Relaxed structures: Fd-3m La2Zr2O7(110) on Pm-3m KTaO3(110)

1 cell of La2Zr2O7(110) on 4 of KTaO3(110), with [1-10] along [001]; the film is strained by +4.4% and +4.4% in the plane and −2.5% along its normal. The learned potential PET-MAD placed the film on the substrate, for up to three pairs of terminations. DFT then relaxed up to 6 Å on each side of the interface, with the rest of the substrate held and the rest of the film rigid, and the same atoms of each slab alone.

The interface (28 K, 20 La, 154 O, 28 Ta and 20 Zr atoms), relaxed in r2SCAN+rVV10:
250
Lattice="7.9641 0 0 0 11.2629 0 0 0 51.84" pbc="T T F"
O 1.993 3.974 6.503
O 5.975 3.974 6.503
O 1.993 9.606 6.503
O 5.975 9.606 6.503
K 3.981 5.551 7.269
K 7.963 5.551 7.269
K 3.981 11.183 7.269
K 7.963 11.183 7.269
O 0 2.581 7.857
O 3.982 2.581 7.857
Ta 1.983 2.902 7.938
Ta 5.965 2.902 7.938
O 0 8.213 7.857
O 3.982 8.213 7.857
Ta 1.983 8.534 7.938
Ta 5.965 8.534 7.938
O 1.992 1.135 9.052
O 5.974 1.135 9.052
O 1.992 6.767 9.052
O 5.974 6.767 9.052
O 1.988 4.091 9.34
O 5.97 4.091 9.34
O 1.988 9.723 9.34
O 5.97 9.723 9.34
Ta 1.99 0.048 10.626
Ta 5.972 0.048 10.626
Ta 1.99 5.68 10.626
Ta 5.972 5.68 10.626
K 3.981 2.818 10.68
K 7.963 2.818 10.68
O 0 5.622 10.663
O 3.982 5.622 10.663
K 3.981 8.449 10.68
K 7.963 8.449 10.68
O 0 11.254 10.663
O 3.982 11.254 10.663
O 1.991 1.408 12.041
O 5.973 1.408 12.041
O 1.991 4.224 12.041
O 5.973 4.224 12.041
O 1.991 7.039 12.041
O 5.973 7.039 12.041
O 1.991 9.855 12.041
O 5.973 9.855 12.041
K 0 0 13.449
K 3.982 0 13.449
O 0 2.816 13.449
Ta 1.991 2.816 13.449
O 3.982 2.816 13.449
Ta 5.973 2.816 13.449
K 0 5.631 13.449
K 3.982 5.631 13.449
O 0 8.447 13.449
Ta 1.991 8.447 13.449
O 3.982 8.447 13.449
Ta 5.973 8.447 13.449
O 1.991 1.408 14.856
O 5.973 1.408 14.856
O 1.991 4.224 14.856
O 5.973 4.224 14.856
O 1.991 7.039 14.856
O 5.973 7.039 14.856
O 1.991 9.855 14.856
O 5.973 9.855 14.856
O 0 0 16.264
Ta 1.991 0 16.264
O 3.982 0 16.264
Ta 5.973 0 16.264
K 0 2.816 16.264
K 3.982 2.816 16.264
O 0 5.631 16.264
Ta 1.991 5.631 16.264
O 3.982 5.631 16.264
Ta 5.973 5.631 16.264
K 0 8.447 16.264
K 3.982 8.447 16.264
O 1.991 1.408 17.672
O 5.973 1.408 17.672
O 1.991 4.224 17.672
O 5.973 4.224 17.672
O 1.991 7.039 17.672
O 5.973 7.039 17.672
O 1.991 9.855 17.672
O 5.973 9.855 17.672
K 0 0 19.08
K 3.982 0 19.08
O 0 2.816 19.08
Ta 1.991 2.816 19.08
O 3.982 2.816 19.08
Ta 5.973 2.816 19.08
K 0 5.631 19.08
K 3.982 5.631 19.08
O 0 8.447 19.08
Ta 1.991 8.447 19.08
O 3.982 8.447 19.08
Ta 5.973 8.447 19.08
O 1.996 1.394 20.431
O 5.97 1.415 20.464
O 1.994 4.204 20.53
O 5.97 4.233 20.493
O 5.977 7.038 20.544
O 1.996 9.819 20.472
O 5.969 9.825 20.466
O 1.993 7.032 20.572
Ta 1.999 0.059 21.816
K 3.988 8.425 21.849
K 7.943 8.424 21.844
O 0.007 11.228 21.774
O 3.978 11.235 21.794
Ta 5.967 0.047 21.872
O 0.01 5.621 21.932
O 3.984 5.639 21.942
Ta 5.931 5.588 21.93
K 3.99 2.808 21.964
K 7.946 2.81 21.955
Ta 1.95 5.566 21.966
O 1.988 1.352 23.212
O 5.977 4.134 23.234
O 5.977 1.32 23.28
O 2.004 4.109 23.313
O 2.006 9.882 23.318
O 5.96 9.868 23.311
O 5.995 6.909 23.502
O 1.958 6.861 23.584
K 0.021 11.225 24.227
K 3.993 11.175 24.342
Ta 5.958 8.391 24.638
Ta 1.971 8.457 24.584
O 3.974 8.512 24.62
O 7.951 8.597 24.587
Ta 1.985 2.86 24.833
O 4.016 2.606 24.864
O 7.944 2.604 24.86
Ta 5.972 3.08 24.878
O 2.113 1.2 26.029
O 5.963 4.517 25.98
K 0.074 6.039 26.015
O 1.981 4.103 26.171
K 3.892 6.129 26.212
O 5.905 1.948 26.525
O 6.03 7.958 26.456
O 1.929 8.552 26.462
O 5.548 10.683 26.748
Zr 4.056 0.97 26.932
La 7.779 0.612 26.974
O 3.253 10.93 28.201
Zr 5.732 9.18 28.339
O 0.002 10.021 28.287
O 3.97 2.12 28.463
O 7.936 2.155 28.548
La 5.955 3.733 28.492
O 3.924 4.937 28.524
O 7.916 5.229 28.462
La 1.903 3.699 28.634
O 3.92 8.32 28.6
Zr 2 9.243 28.573
O 6.342 7.762 29.75
O 1.543 7.728 29.842
O 5.536 10.579 29.879
Zr 3.771 0.614 30.214
Zr 7.86 6.326 30.192
La 3.938 6.4 30.191
O 2.015 10.508 30.254
La 7.771 0.814 30.456
O 2.256 2.066 30.621
O 6.254 4.973 30.636
O 5.48 2.041 30.67
O 1.516 4.952 30.663
O 7.843 2.629 32.142
Zr 1.87 3.504 32.146
Zr 5.852 3.506 32.146
O 7.844 7.218 32.145
O 3.862 7.765 32.146
La 1.87 9.134 32.146
La 5.852 9.137 32.146
O 7.843 10.505 32.145
O 3.859 11.053 32.144
O 3.862 4.379 32.151
O 2.233 2.089 33.685
O 5.488 2.086 33.681
O 1.504 4.919 33.683
O 6.218 4.919 33.682
Zr 3.86 0.689 34.004
La 7.843 0.689 34.002
La 3.861 6.321 34.004
Zr 7.845 6.32 34.004
O 1.505 7.721 34.326
O 6.22 7.725 34.325
O 2.231 10.549 34.322
O 5.487 10.55 34.325
O 3.862 1.586 35.861
O 7.844 2.134 35.862
La 1.87 3.506 35.862
La 5.852 3.502 35.861
O 3.861 4.873 35.861
O 7.841 5.422 35.86
O 3.861 8.26 35.858
Zr 1.87 9.138 35.862
Zr 5.852 9.135 35.862
O 7.844 10.011 35.867
O 1.506 7.718 37.397
O 6.215 7.72 37.401
O 2.235 10.551 37.398
O 5.486 10.551 37.399
Zr 3.863 0.689 37.72
La 7.843 0.689 37.72
La 3.861 6.32 37.718
Zr 7.842 6.321 37.72
O 2.238 2.093 38.04
O 5.487 2.089 38.042
O 1.505 4.918 38.041
O 6.213 4.918 38.038
O 7.843 2.629 39.574
Zr 1.87 3.504 39.578
Zr 5.852 3.506 39.578
O 3.862 4.379 39.583
O 7.844 7.218 39.577
O 3.862 7.765 39.578
La 1.87 9.134 39.577
La 5.852 9.137 39.578
O 7.843 10.505 39.577
O 3.859 11.053 39.576
O 2.226 2.077 41.086
O 5.5 2.071 41.088
O 1.462 4.885 41.096
O 6.23 4.926 41.079
Zr 3.846 0.813 41.322
La 7.794 0.797 41.35
Zr 7.829 6.202 41.615
La 3.933 6.372 41.667
O 2.209 10.602 41.667
O 5.54 10.624 41.663
O 1.449 7.686 41.988
O 6.263 7.694 41.997
O 3.872 8.52 43.116
Zr 1.972 9.326 43.147
O 3.864 1.607 43.197
O 3.861 4.688 43.161
Zr 5.774 9.392 43.184
O 7.881 1.911 43.315
La 1.828 3.536 43.269
O 7.847 5.037 43.315
La 5.828 3.441 43.371
O 7.856 10.023 43.366
O 5.298 10.575 44.739
O 2.25 10.534 44.77
Zr 3.904 0.881 44.997
La 0.256 0.512 45.074
O 2.069 1.902 45.291
O 5.408 2.127 45.343

The strained slab of Fd-3m La2Zr2O7(110) alone (20 La, 70 O and 20 Zr atoms), relaxed in r2SCAN+rVV10:
110
Lattice="7.9641 0 0 0 11.2629 0 0 0 33.6" pbc="T T F"
O 2.277 0.768 7.224
O 5.75 1.926 7.541
La 7.783 0.559 7.64
Zr 4.124 0.74 7.937
O 5.669 10.453 7.853
O 0.251 10.044 9.091
O 7.955 1.997 9.426
O 3.839 1.979 9.492
La 5.858 3.5 9.486
O 7.86 5.12 9.509
O 3.819 8.2 9.522
O 3.884 4.781 9.574
Zr 5.488 9.351 9.562
O 3.716 10.702 9.55
La 1.864 3.62 9.692
Zr 2.01 9.356 9.788
O 6.263 7.763 10.752
O 1.49 7.813 10.94
O 5.729 10.6 11.124
La 3.957 6.335 11.177
Zr 7.794 6.285 11.185
Zr 3.849 0.722 11.287
O 1.956 10.62 11.311
La 7.841 0.782 11.421
O 5.47 2.082 11.637
O 2.261 2.096 11.665
O 1.499 4.935 11.671
O 6.218 4.977 11.689
O 7.839 2.631 13.185
Zr 1.866 3.506 13.189
Zr 5.848 3.509 13.189
O 3.858 4.381 13.194
O 7.84 7.22 13.188
O 3.858 7.768 13.189
La 1.866 9.136 13.188
La 5.848 9.139 13.189
O 7.839 10.507 13.188
O 3.855 11.055 13.187
O 2.229 2.091 14.728
O 5.484 2.088 14.724
O 1.5 4.922 14.726
O 6.214 4.922 14.725
Zr 3.856 0.692 15.047
La 7.84 0.691 15.045
La 3.858 6.323 15.047
Zr 7.841 6.323 15.047
O 1.501 7.723 15.369
O 6.217 7.727 15.367
O 2.227 10.551 15.365
O 5.483 10.552 15.368
O 3.858 1.589 16.904
O 7.84 2.136 16.905
La 1.866 3.508 16.905
La 5.848 3.505 16.904
O 3.857 4.876 16.904
O 7.837 5.424 16.903
O 3.857 8.262 16.901
Zr 1.866 9.14 16.905
Zr 5.848 9.137 16.905
O 7.84 10.013 16.91
O 1.502 7.72 18.44
O 6.212 7.723 18.444
O 2.232 10.553 18.441
O 5.482 10.553 18.442
Zr 3.859 0.691 18.763
La 7.84 0.692 18.763
La 3.858 6.323 18.761
Zr 7.838 6.323 18.763
O 2.235 2.095 19.083
O 5.483 2.092 19.085
O 1.501 4.921 19.084
O 6.21 4.92 19.081
O 7.839 2.631 20.617
Zr 1.866 3.506 20.62
Zr 5.848 3.509 20.621
O 3.858 4.381 20.626
O 7.84 7.22 20.62
O 3.858 7.768 20.62
La 1.866 9.136 20.62
La 5.848 9.139 20.621
O 7.839 10.507 20.62
O 3.855 11.055 20.619
O 2.222 2.079 22.128
O 5.496 2.073 22.131
O 1.458 4.887 22.139
O 6.226 4.928 22.122
Zr 3.842 0.816 22.365
La 7.79 0.799 22.393
Zr 7.825 6.204 22.659
La 3.93 6.374 22.71
O 2.205 10.604 22.71
O 5.536 10.626 22.706
O 1.445 7.689 23.031
O 6.259 7.696 23.04
O 3.861 1.609 24.24
O 3.858 4.69 24.204
O 3.868 8.522 24.159
Zr 1.968 9.329 24.19
Zr 5.77 9.394 24.227
La 1.824 3.538 24.312
O 7.877 1.913 24.358
La 5.824 3.443 24.414
O 7.844 5.039 24.358
O 7.852 10.025 24.409
O 2.246 10.536 25.813
O 5.295 10.577 25.782
Zr 3.9 0.883 26.04
La 0.252 0.514 26.117
O 2.065 1.905 26.334
O 5.404 2.13 26.386
